Relaxed structures from a DFT study of an adlayer of atomic P on Si-terminated MnP-type RhSi(011) (axes b < a < c)

They can include metastable forms and reference structures, such as a clean host or a free molecule. Learned potentials proposed many of the starting structures, and made any amorphous part.

A slab (P25Rh48Si48), relaxed in rev-vdW-DF2 with the first 48 atoms held:
121
Lattice="13.2151 0 0 -5.5688 11.9845 0 0 0 22.5" pbc="T T F"
Si 12.645 1.027 6
Si 5.431 1.414 6
Si 7.949 4.023 6
Si 0.735 4.41 6
Si 3.253 7.019 6
Si 9.255 7.406 6
Si -1.443 10.016 6
Si 4.559 10.403 6
Rh 10.353 0.718 6.726
Rh 1.421 2.201 6.726
Rh 5.657 3.714 6.726
Rh 9.94 5.197 6.726
Rh 0.961 6.71 6.726
Rh 5.244 8.194 6.726
Rh -3.735 9.707 6.726
Rh 0.548 11.19 6.726
Rh 3.475 0.243 6.992
Rh 7.711 1.756 6.992
Rh -1.221 3.239 6.992
Rh 3.015 4.752 6.992
Rh 7.298 6.235 6.992
Rh -1.681 7.748 6.992
Rh 2.602 9.231 6.992
Rh 6.838 10.744 6.992
Si 3.701 2.543 7.718
Si 9.702 2.93 7.718
Si -0.995 5.539 7.718
Si 5.006 5.926 7.718
Si 7.524 8.535 7.718
Si 0.31 8.922 7.718
Si 2.828 11.531 7.718
Si -4.386 11.918 7.718
Si 0.161 2.173 8.795
Si 6.162 2.559 8.795
Si 8.68 5.169 8.795
Si 1.466 5.556 8.795
Si 3.984 8.165 8.795
Si -3.23 8.552 8.795
Si -0.712 11.161 8.795
Si 5.289 11.548 8.795
Rh 6.848 0.35 9.521
Rh 11.084 1.863 9.521
Rh 2.152 3.346 9.521
Rh 6.388 4.859 9.521
Rh -2.544 6.343 9.521
Rh 1.692 7.856 9.521
Rh 5.975 9.339 9.521
Rh -3.004 10.852 9.521
Rh 4.203 1.383 9.783
Rh 8.466 2.948 9.755
Rh -0.483 4.404 9.816
Rh 3.759 5.925 9.848
Rh 8.034 7.371 9.767
Rh -0.931 8.931 9.789
Rh 3.341 10.377 9.825
Rh 7.576 11.859 9.833
Si 9.123 0.715 10.438
Si 1.925 1.078 10.494
Si -0.252 6.705 10.502
Si 5.785 7.092 10.464
Si 4.445 3.672 10.585
Si 10.45 4.104 10.575
Si 1.069 10.065 10.556
Si 8.252 9.64 10.653
Si 11.566 0.696 11.451
Si 5.643 0.444 11.579
Si 0.942 3.437 11.577
Si 7.002 3.915 11.566
Si 9.475 6.474 11.591
Si 2.197 6.797 11.64
Si 4.796 9.416 11.617
Si -2.419 9.865 11.576
Rh 7.662 1.673 12.161
Rh -1.378 2.963 12.347
Rh -1.723 7.662 12.298
Rh 3.39 0.168 12.412
Rh 7.22 6.189 12.421
Rh 2.978 4.604 12.451
Rh 4.502 7.139 12.481
Rh 2.454 9.056 12.531
Rh 4.048 11.523 12.524
Rh 0.217 5.528 12.617
Rh -0.136 10.195 12.65
Rh 6.809 10.68 12.604
Rh 0.785 1.195 12.668
Rh 9.258 4.183 12.683
Rh 5.115 2.697 12.923
Rh 8.926 8.706 12.972
Si 2.747 2.396 13.228
Si 5.234 5.028 13.324
Si 0.479 7.9 13.305
Si 6.53 8.361 13.313
Si 1.806 11.459 13.344
Si 9.768 1.893 13.38
Si -4.126 11.001 13.453
Si -2.229 5.6 13.583
P 12.025 0.948 13.836
P 7.033 2.395 14.238
P -2.296 8.503 14.342
P -0.909 4.008 14.501
P 7.426 5.807 14.689
P -1.942 11.886 14.698
P 2.71 4.773 14.785
P 4.319 7.284 14.808
P 2.54 8.674 14.855
P 4.091 11.072 14.923
P 8.51 3.921 15.034
P 0.67 5.465 14.966
P -0.743 10.04 15.029
P 6.246 10.59 14.952
P 0.742 1.498 15.132
P 4.488 1.915 15.243
P 8.596 7.627 15.3
P 7.307 0.606 15.521
P 9.489 1.195 15.65
P 5.409 5.426 15.648
P 0.715 7.638 15.63
P 6.027 8.464 15.613
P -2.576 6.74 15.655
P -3.893 11.538 15.733
P 2.504 2.808 15.834

A slab (P25Rh48Si48), relaxed in rev-vdW-DF2 with the first 48 atoms held:
121
Lattice="13.2151 0 0 -5.5688 11.9845 0 0 0 22.5" pbc="T T F"
Si 12.645 1.027 6
Si 5.431 1.414 6
Si 7.949 4.023 6
Si 0.735 4.41 6
Si 3.253 7.019 6
Si 9.255 7.406 6
Si -1.443 10.016 6
Si 4.559 10.403 6
Rh 10.353 0.718 6.726
Rh 1.421 2.201 6.726
Rh 5.657 3.714 6.726
Rh 9.94 5.197 6.726
Rh 0.961 6.71 6.726
Rh 5.244 8.194 6.726
Rh -3.735 9.707 6.726
Rh 0.548 11.19 6.726
Rh 3.475 0.243 6.992
Rh 7.711 1.756 6.992
Rh -1.221 3.239 6.992
Rh 3.015 4.752 6.992
Rh 7.298 6.235 6.992
Rh -1.681 7.748 6.992
Rh 2.602 9.231 6.992
Rh 6.838 10.744 6.992
Si 3.701 2.543 7.718
Si 9.702 2.93 7.718
Si -0.995 5.539 7.718
Si 5.006 5.926 7.718
Si 7.524 8.535 7.718
Si 0.31 8.922 7.718
Si 2.828 11.531 7.718
Si -4.386 11.918 7.718
Si 0.161 2.173 8.795
Si 6.162 2.559 8.795
Si 8.68 5.169 8.795
Si 1.466 5.556 8.795
Si 3.984 8.165 8.795
Si -3.23 8.552 8.795
Si -0.712 11.161 8.795
Si 5.289 11.548 8.795
Rh 6.848 0.35 9.521
Rh 11.084 1.863 9.521
Rh 2.152 3.346 9.521
Rh 6.388 4.859 9.521
Rh -2.544 6.343 9.521
Rh 1.692 7.856 9.521
Rh 5.975 9.339 9.521
Rh -3.004 10.852 9.521
Rh 8.458 2.937 9.72
Rh -0.934 8.95 9.727
Rh 4.226 1.41 9.818
Rh -0.491 4.368 9.817
Rh 3.756 5.949 9.812
Rh 8.056 7.408 9.813
Rh 3.348 10.374 9.791
Rh 7.583 11.908 9.899
Si 9.117 0.728 10.413
Si -0.282 6.73 10.42
Si 1.958 1.071 10.539
Si 4.413 3.738 10.462
Si 5.794 7.075 10.47
Si 1.073 10.039 10.533
Si 10.445 4.052 10.57
Si 8.253 9.673 10.644
Si 6.964 3.793 11.549
Si 5.6 0.331 11.578
Si 11.557 0.757 11.551
Si 0.931 3.335 11.633
Si 9.449 6.362 11.621
Si 4.79 9.341 11.62
Si -2.46 9.804 11.603
Si 2.174 6.776 11.669
Rh 7.649 1.538 12.109
Rh -1.727 7.537 12.116
Rh 2.935 4.563 12.353
Rh 0.191 5.427 12.426
Rh 7.166 6.088 12.376
Rh 4.023 11.428 12.422
Rh 3.354 0.144 12.465
Rh 5.059 2.573 12.465
Rh 4.477 7.12 12.46
Rh 2.392 9.032 12.537
Rh 9.167 4.056 12.607
Rh -0.236 10.076 12.563
Rh 6.779 10.564 12.589
Rh 0.7 1.172 12.659
Rh 11.808 3.012 12.732
Rh 8.947 8.589 12.832
Si 5.181 4.907 13.218
Si 1.724 11.365 13.218
Si -2.109 5.393 13.256
Si 0.314 7.804 13.332
Si 9.667 1.772 13.411
Si 2.857 2.35 13.388
Si 6.58 8.223 13.36
Si -4.139 10.983 13.366
P 12.029 0.871 14.066
P 6.366 2.174 14.406
P 2.725 4.918 14.742
P 0.538 5.101 14.693
P 7.419 5.428 14.677
P 4.133 7.587 14.745
P 4.191 10.932 14.694
P 8.204 3.447 14.83
P -2.898 9.134 14.781
P -1.78 11.878 14.834
P 2.754 9.254 14.934
P -0.803 9.882 14.877
P 6.3 10.413 14.987
P 0.546 1.66 15.13
P -0.835 3.412 15.109
P 9.208 7.399 15.259
P 7.065 0.251 15.376
P 5.331 5.098 15.517
P -2.211 6.072 15.456
P 9.222 0.906 15.638
P -0.12 7.049 15.609
P 6.071 8.267 15.616
P -3.737 11.01 15.63
P 2.999 2.841 15.682
P 5.193 2.988 16.189

A slab (P26Rh48Si48), relaxed in rev-vdW-DF2 with the first 48 atoms held:
122
Lattice="13.2151 0 0 -5.5688 11.9845 0 0 0 22.5" pbc="T T F"
Si 12.645 1.027 6
Si 5.431 1.414 6
Si 7.949 4.023 6
Si 0.735 4.41 6
Si 3.253 7.019 6
Si 9.255 7.406 6
Si -1.443 10.016 6
Si 4.559 10.403 6
Rh 10.353 0.718 6.726
Rh 1.421 2.201 6.726
Rh 5.657 3.714 6.726
Rh 9.94 5.197 6.726
Rh 0.961 6.71 6.726
Rh 5.244 8.194 6.726
Rh -3.735 9.707 6.726
Rh 0.548 11.19 6.726
Rh 3.475 0.243 6.992
Rh 7.711 1.756 6.992
Rh -1.221 3.239 6.992
Rh 3.015 4.752 6.992
Rh 7.298 6.235 6.992
Rh -1.681 7.748 6.992
Rh 2.602 9.231 6.992
Rh 6.838 10.744 6.992
Si 3.701 2.543 7.718
Si 9.702 2.93 7.718
Si -0.995 5.539 7.718
Si 5.006 5.926 7.718
Si 7.524 8.535 7.718
Si 0.31 8.922 7.718
Si 2.828 11.531 7.718
Si -4.386 11.918 7.718
Si 0.161 2.173 8.795
Si 6.162 2.559 8.795
Si 8.68 5.169 8.795
Si 1.466 5.556 8.795
Si 3.984 8.165 8.795
Si -3.23 8.552 8.795
Si -0.712 11.161 8.795
Si 5.289 11.548 8.795
Rh 6.848 0.35 9.521
Rh 11.084 1.863 9.521
Rh 2.152 3.346 9.521
Rh 6.388 4.859 9.521
Rh -2.544 6.343 9.521
Rh 1.692 7.856 9.521
Rh 5.975 9.339 9.521
Rh -3.004 10.852 9.521
Rh 4.2 1.392 9.778
Rh 8.462 2.956 9.756
Rh -0.47 4.393 9.85
Rh 3.762 5.927 9.827
Rh 8.057 7.401 9.801
Rh -0.941 8.938 9.8
Rh 3.35 10.383 9.793
Rh 7.57 11.887 9.839
Si 9.129 0.734 10.388
Si 1.925 1.074 10.544
Si 10.481 4.059 10.524
Si -0.29 6.742 10.466
Si 5.789 7.083 10.45
Si 4.417 3.676 10.582
Si 8.245 9.686 10.6
Si 1.071 10.064 10.565
Si 11.631 0.792 11.539
Si 5.61 0.409 11.566
Si 0.961 3.377 11.633
Si 6.919 3.842 11.562
Si 9.488 6.417 11.606
Si 2.226 6.819 11.626
Si 4.832 9.394 11.6
Si -2.434 9.819 11.646
Rh 7.631 1.601 12.134
Rh 3.394 0.192 12.435
Rh 2.97 4.639 12.422
Rh 7.174 6.088 12.356
Rh 4.491 7.157 12.449
Rh -1.7 7.626 12.397
Rh 4.061 11.491 12.402
Rh 9.19 4.023 12.519
Rh 0.206 5.498 12.469
Rh 2.479 9.142 12.472
Rh -0.173 10.166 12.649
Rh 6.825 10.632 12.603
Rh -1.304 3.055 12.728
Rh 8.824 8.544 12.684
Rh 0.774 1.147 12.767
Rh 5.092 2.671 12.845
Si 0.572 7.916 13.243
Si 9.789 1.799 13.334
Si 2.721 2.451 13.347
Si -2.15 5.331 13.261
Si 6.515 8.285 13.302
Si 1.793 11.426 13.262
Si 5.192 5.027 13.372
Si -4.044 10.839 13.384
P 12.065 0.89 14.028
P 6.971 2.268 14.218
P 7.403 5.608 14.612
P 3.867 0.018 14.678
P 0.576 5.311 14.729
P -1.714 7.722 14.726
P 4.319 11.006 14.679
P 2.763 5.034 14.768
P 4.086 7.567 14.762
P 8.536 3.772 14.886
P 2.828 9.403 14.883
P 8.732 7.35 15.007
P 6.401 10.422 15.003
P -0.742 3.521 15.094
P -0.279 10.396 15.143
P 0.555 1.698 15.213
P 4.629 2.113 15.337
P 7.293 0.436 15.458
P 10.436 5.953 15.456
P 0.391 7.405 15.541
P 9.477 1.028 15.586
P 5.514 5.27 15.634
P 6.054 8.256 15.591
P -3.474 11.032 15.648
P 2.613 2.991 15.691
P -2.022 9.38 16.184

A slab (P26Rh48Si48), relaxed in rev-vdW-DF2 with the first 48 atoms held:
122
Lattice="13.2151 0 0 -5.5688 11.9845 0 0 0 22.5" pbc="T T F"
Si 12.645 1.027 6
Si 5.431 1.414 6
Si 7.949 4.023 6
Si 0.735 4.41 6
Si 3.253 7.019 6
Si 9.255 7.406 6
Si -1.443 10.016 6
Si 4.559 10.403 6
Rh 10.353 0.718 6.726
Rh 1.421 2.201 6.726
Rh 5.657 3.714 6.726
Rh 9.94 5.197 6.726
Rh 0.961 6.71 6.726
Rh 5.244 8.194 6.726
Rh -3.735 9.707 6.726
Rh 0.548 11.19 6.726
Rh 3.475 0.243 6.992
Rh 7.711 1.756 6.992
Rh -1.221 3.239 6.992
Rh 3.015 4.752 6.992
Rh 7.298 6.235 6.992
Rh -1.681 7.748 6.992
Rh 2.602 9.231 6.992
Rh 6.838 10.744 6.992
Si 3.701 2.543 7.718
Si 9.702 2.93 7.718
Si -0.995 5.539 7.718
Si 5.006 5.926 7.718
Si 7.524 8.535 7.718
Si 0.31 8.922 7.718
Si 2.828 11.531 7.718
Si -4.386 11.918 7.718
Si 0.161 2.173 8.795
Si 6.162 2.559 8.795
Si 8.68 5.169 8.795
Si 1.466 5.556 8.795
Si 3.984 8.165 8.795
Si -3.23 8.552 8.795
Si -0.712 11.161 8.795
Si 5.289 11.548 8.795
Rh 6.848 0.35 9.521
Rh 11.084 1.863 9.521
Rh 2.152 3.346 9.521
Rh 6.388 4.859 9.521
Rh -2.544 6.343 9.521
Rh 1.692 7.856 9.521
Rh 5.975 9.339 9.521
Rh -3.004 10.852 9.521
Rh 4.233 1.416 9.819
Rh 8.453 2.932 9.78
Rh -0.483 4.383 9.834
Rh 3.757 5.955 9.803
Rh 8.043 7.377 9.759
Rh -0.939 8.954 9.835
Rh 3.358 10.385 9.806
Rh 7.578 11.876 9.884
Si 9.112 0.73 10.435
Si 4.404 3.747 10.435
Si -0.293 6.735 10.446
Si 5.794 7.091 10.44
Si 1.96 1.054 10.493
Si 10.462 4.059 10.523
Si 1.088 10.066 10.539
Si 8.248 9.629 10.708
Si 11.602 0.743 11.533
Si 6.923 3.797 11.549
Si 5.611 0.371 11.602
Si 0.92 3.354 11.603
Si 9.455 6.482 11.606
Si 2.21 6.814 11.619
Si 4.851 9.385 11.612
Si -2.483 9.8 11.662
Rh 7.608 1.582 12.269
Rh 2.891 4.605 12.337
Rh 7.193 6.073 12.334
Rh 3.35 0.144 12.439
Rh 4.965 2.624 12.449
Rh 0.193 5.473 12.439
Rh 4.481 7.147 12.437
Rh -1.714 7.534 12.377
Rh 4.067 11.465 12.438
Rh 9.188 3.987 12.514
Rh 2.462 9.128 12.486
Rh 0.73 1.145 12.593
Rh -0.228 10.115 12.597
Rh 6.86 10.594 12.689
Rh -1.344 3.004 12.757
Rh 8.944 8.58 13.045
Si 5.133 4.977 13.168
Si -2.166 5.262 13.248
Si 0.554 7.893 13.231
Si 2.744 2.37 13.257
Si 6.552 8.229 13.348
Si 1.747 11.371 13.292
Si 9.802 1.761 13.392
Si -4.048 10.977 13.53
P 12.116 0.847 14.048
P 7.178 2.125 14.47
P 7.485 5.356 14.517
P 2.645 4.89 14.693
P 0.5 5.314 14.717
P -1.715 7.5 14.685
P 4.033 7.524 14.74
P 4.358 10.87 14.677
P 3.743 0.277 14.824
P 5.152 2.758 14.894
P 2.799 9.308 14.9
P -0.9 10.275 14.922
P 0.732 1.717 14.989
P 8.752 3.648 15.004
P -0.817 3.612 15.103
P 6.419 10.288 15.088
P 8.635 7.145 15.181
P -2.851 9.258 15.231
P 2.673 2.852 15.548
P 5.497 4.947 15.463
P 10.435 5.779 15.478
P 0.345 7.4 15.544
P 7.334 0.208 15.553
P 5.992 8.134 15.616
P 9.51 0.808 15.662
P -3.831 11.736 15.749

A slab (P26Rh48Si48), relaxed in rev-vdW-DF2 with the first 48 atoms held:
122
Lattice="13.2151 0 0 -5.5688 11.9845 0 0 0 22.5" pbc="T T F"
Si 12.645 1.027 6
Si 5.431 1.414 6
Si 7.949 4.023 6
Si 0.735 4.41 6
Si 3.253 7.019 6
Si 9.255 7.406 6
Si -1.443 10.016 6
Si 4.559 10.403 6
Rh 10.353 0.718 6.726
Rh 1.421 2.201 6.726
Rh 5.657 3.714 6.726
Rh 9.94 5.197 6.726
Rh 0.961 6.71 6.726
Rh 5.244 8.194 6.726
Rh -3.735 9.707 6.726
Rh 0.548 11.19 6.726
Rh 3.475 0.243 6.992
Rh 7.711 1.756 6.992
Rh -1.221 3.239 6.992
Rh 3.015 4.752 6.992
Rh 7.298 6.235 6.992
Rh -1.681 7.748 6.992
Rh 2.602 9.231 6.992
Rh 6.838 10.744 6.992
Si 3.701 2.543 7.718
Si 9.702 2.93 7.718
Si -0.995 5.539 7.718
Si 5.006 5.926 7.718
Si 7.524 8.535 7.718
Si 0.31 8.922 7.718
Si 2.828 11.531 7.718
Si -4.386 11.918 7.718
Si 0.161 2.173 8.795
Si 6.162 2.559 8.795
Si 8.68 5.169 8.795
Si 1.466 5.556 8.795
Si 3.984 8.165 8.795
Si -3.23 8.552 8.795
Si -0.712 11.161 8.795
Si 5.289 11.548 8.795
Rh 6.848 0.35 9.521
Rh 11.084 1.863 9.521
Rh 2.152 3.346 9.521
Rh 6.388 4.859 9.521
Rh -2.544 6.343 9.521
Rh 1.692 7.856 9.521
Rh 5.975 9.339 9.521
Rh -3.004 10.852 9.521
Rh 8.46 2.94 9.718
Rh 4.229 1.416 9.83
Rh -0.481 4.383 9.847
Rh 3.756 5.95 9.809
Rh 8.049 7.388 9.774
Rh -0.943 8.951 9.845
Rh 3.363 10.389 9.806
Rh 7.584 11.893 9.896
Si 9.124 0.742 10.415
Si 5.793 7.091 10.443
Si 1.966 1.062 10.526
Si 4.405 3.742 10.453
Si 10.45 4.058 10.536
Si -0.302 6.731 10.467
Si 1.093 10.056 10.533
Si 8.254 9.643 10.705
Si 6.958 3.802 11.528
Si 5.601 0.36 11.585
Si 11.604 0.784 11.563
Si 0.941 3.356 11.63
Si 9.463 6.459 11.614
Si 2.211 6.812 11.627
Si 4.847 9.394 11.616
Si -2.484 9.814 11.668
Rh 7.647 1.543 12.107
Rh 7.182 6.114 12.349
Rh 2.928 4.605 12.369
Rh 4.479 7.157 12.436
Rh -1.716 7.521 12.423
Rh 4.078 11.48 12.44
Rh 3.36 0.184 12.495
Rh 5.068 2.612 12.469
Rh 9.152 3.997 12.535
Rh 0.206 5.468 12.461
Rh 2.456 9.143 12.492
Rh 0.719 1.159 12.61
Rh -0.25 10.107 12.577
Rh 6.836 10.587 12.653
Rh -1.352 3.017 12.837
Rh 8.956 8.591 13.055
Si 5.159 4.954 13.171
Si 0.557 7.894 13.242
Si 1.737 11.413 13.233
Si -2.193 5.252 13.273
Si 9.686 1.786 13.394
Si 2.847 2.397 13.359
Si 6.546 8.267 13.353
Si -4.073 10.994 13.508
P 12.114 0.924 14.128
P 6.405 2.277 14.424
P 7.377 5.458 14.56
P 2.768 4.993 14.738
P 0.596 5.305 14.727
P -1.707 7.439 14.741
P 4.015 7.664 14.698
P 4.26 11.023 14.713
P 8.274 3.529 14.831
P 3.757 0.252 14.907
P 2.755 9.424 14.921
P -0.918 10.23 14.884
P 0.766 1.67 15.003
P 6.345 10.441 15.045
P -0.716 3.594 15.15
P 8.646 7.164 15.213
P -2.891 9.212 15.17
P 7.105 0.346 15.396
P 5.342 5.225 15.479
P 10.399 5.736 15.499
P 9.267 0.989 15.644
P 0.359 7.395 15.564
P 5.961 8.289 15.609
P 3.028 2.938 15.668
P -3.822 11.671 15.766
P 5.237 3.119 16.209

A slab (P27Rh48Si48), relaxed in rev-vdW-DF2 with the first 48 atoms held:
123
Lattice="13.2151 0 0 -5.5688 11.9845 0 0 0 22.5" pbc="T T F"
Si 12.645 1.027 6
Si 5.431 1.414 6
Si 7.949 4.023 6
Si 0.735 4.41 6
Si 3.253 7.019 6
Si 9.255 7.406 6
Si -1.443 10.016 6
Si 4.559 10.403 6
Rh 10.353 0.718 6.726
Rh 1.421 2.201 6.726
Rh 5.657 3.714 6.726
Rh 9.94 5.197 6.726
Rh 0.961 6.71 6.726
Rh 5.244 8.194 6.726
Rh -3.735 9.707 6.726
Rh 0.548 11.19 6.726
Rh 3.475 0.243 6.992
Rh 7.711 1.756 6.992
Rh -1.221 3.239 6.992
Rh 3.015 4.752 6.992
Rh 7.298 6.235 6.992
Rh -1.681 7.748 6.992
Rh 2.602 9.231 6.992
Rh 6.838 10.744 6.992
Si 3.701 2.543 7.718
Si 9.702 2.93 7.718
Si -0.995 5.539 7.718
Si 5.006 5.926 7.718
Si 7.524 8.535 7.718
Si 0.31 8.922 7.718
Si 2.828 11.531 7.718
Si -4.386 11.918 7.718
Si 0.161 2.173 8.795
Si 6.162 2.559 8.795
Si 8.68 5.169 8.795
Si 1.466 5.556 8.795
Si 3.984 8.165 8.795
Si -3.23 8.552 8.795
Si -0.712 11.161 8.795
Si 5.289 11.548 8.795
Rh 6.848 0.35 9.521
Rh 11.084 1.863 9.521
Rh 2.152 3.346 9.521
Rh 6.388 4.859 9.521
Rh -2.544 6.343 9.521
Rh 1.692 7.856 9.521
Rh 5.975 9.339 9.521
Rh -3.004 10.852 9.521
Rh 4.2 1.384 9.774
Rh 8.47 2.957 9.77
Rh 3.734 5.88 9.76
Rh 8.02 7.379 9.767
Rh -0.934 8.959 9.839
Rh -0.458 4.416 9.87
Rh 3.365 10.396 9.854
Rh 7.585 11.897 9.861
Si 9.13 0.75 10.428
Si 1.946 1.092 10.534
Si 10.485 4.072 10.527
Si -0.275 6.761 10.47
Si 5.716 7.076 10.515
Si 4.418 3.681 10.585
Si 1.098 10.06 10.584
Si 8.283 9.67 10.66
Si 6.955 3.853 11.543
Si 5.638 0.465 11.576
Si 11.679 0.872 11.564
Si 1.013 3.467 11.631
Si 9.486 6.597 11.59
Si 2.403 6.927 11.606
Si 4.851 9.462 11.613
Si -2.401 9.902 11.668
Rh 7.652 1.631 12.191
Rh 7.26 6.147 12.345
Rh -1.669 7.606 12.434
Rh 3.43 0.315 12.49
Rh 9.196 4.037 12.513
Rh 3.064 4.761 12.478
Rh 0.293 5.568 12.483
Rh 4.126 11.537 12.46
Rh -0.169 10.207 12.643
Rh 6.959 10.693 12.647
Rh 0.774 1.261 12.7
Rh 2.538 9.205 12.697
Rh -1.291 3.119 12.843
Rh 4.692 7.326 12.808
Rh 5.125 2.748 12.852
Si 6.78 8.403 13.013
Si -2.15 5.335 13.202
Si 0.58 7.971 13.233
Rh 9.09 8.76 13.177
Si 2.765 2.529 13.324
Si 1.795 11.48 13.32
Si 9.807 1.857 13.358
Si 5.286 5.047 13.36
Si -3.991 11.113 13.528
P 12.121 1.047 14.111
P 6.98 2.349 14.298
P 7.529 5.715 14.609
P 0.628 5.482 14.748
P 3.127 7.732 14.667
P 4.443 11.08 14.732
P 3.789 0.276 14.79
P 2.763 4.994 14.838
P -1.658 7.495 14.753
P 8.624 3.86 14.923
P -0.708 10.374 15.02
P 0.752 1.666 15.123
P 6.571 10.592 15.081
P -0.935 4.031 15.229
P 5.18 7.37 15.181
P 2.702 9.798 15.195
P 8.46 7.672 15.327
P -2.711 9.316 15.289
P 4.799 2.254 15.369
P 7.313 0.479 15.489
P -2.561 5.63 15.512
P 9.493 1.071 15.634
P 0.411 7.538 15.576
P 2.656 2.951 15.686
P 5.637 5.296 15.703
P -3.756 11.808 15.829
P 6.611 8.662 16.241
